Relaxed crystal structures

La4InSb2 (I-42d), relaxed in r2SCAN+rVV10:
{"group": "I-42d", "cell": {"a": 9.695, "c": 9.803}, "sites": [["La", "16e", 0.0702, 0.1792, 0.304], ["In", "4a", 0, 0, 0], ["Sb", "8d", 0.3761, 0.25, 0.125]]}

Ce4Ge2Bi (I-42d), relaxed in r2SCAN+rVV10:
{"group": "I-42d", "cell": {"a": 9.365, "c": 9.321}, "sites": [["Ce", "16e", 0.0718, 0.1703, 0.3171], ["Ge", "8d", 0.3681, 0.25, 0.125], ["Bi", "4a", 0, 0, 0]]}

Ce4SnSb2 (I-42d), relaxed in r2SCAN+rVV10:
{"group": "I-42d", "cell": {"a": 9.586, "c": 9.608}, "sites": [["Ce", "16e", 0.0713, 0.1781, 0.3021], ["Sn", "4a", 0, 0, 0], ["Sb", "8d", 0.3755, 0.25, 0.125]]}

La4Ni2Ru (I-42d), relaxed in r2SCAN+rVV10:
{"group": "I-42d", "cell": {"a": 8.794, "c": 8.929}, "sites": [["La", "16e", 0.0503, 0.1983, 0.3178], ["Ni", "8d", 0.3864, 0.25, 0.125], ["Ru", "4a", 0, 0, 0]]}

Gd4PbSb2 (I-42d), relaxed in r2SCAN+rVV10:
{"group": "I-42d", "cell": {"a": 9.3, "c": 9.327}, "sites": [["Gd", "16e", 0.0729, 0.177, 0.3035], ["Pb", "4a", 0, 0, 0], ["Sb", "8d", 0.3754, 0.25, 0.125]]}

La4PbSb2 (I-42d), relaxed in r2SCAN+rVV10:
{"group": "I-42d", "cell": {"a": 9.747, "c": 9.743}, "sites": [["La", "16e", 0.0692, 0.1776, 0.306], ["Pb", "4a", 0, 0, 0], ["Sb", "8d", 0.3734, 0.25, 0.125]]}
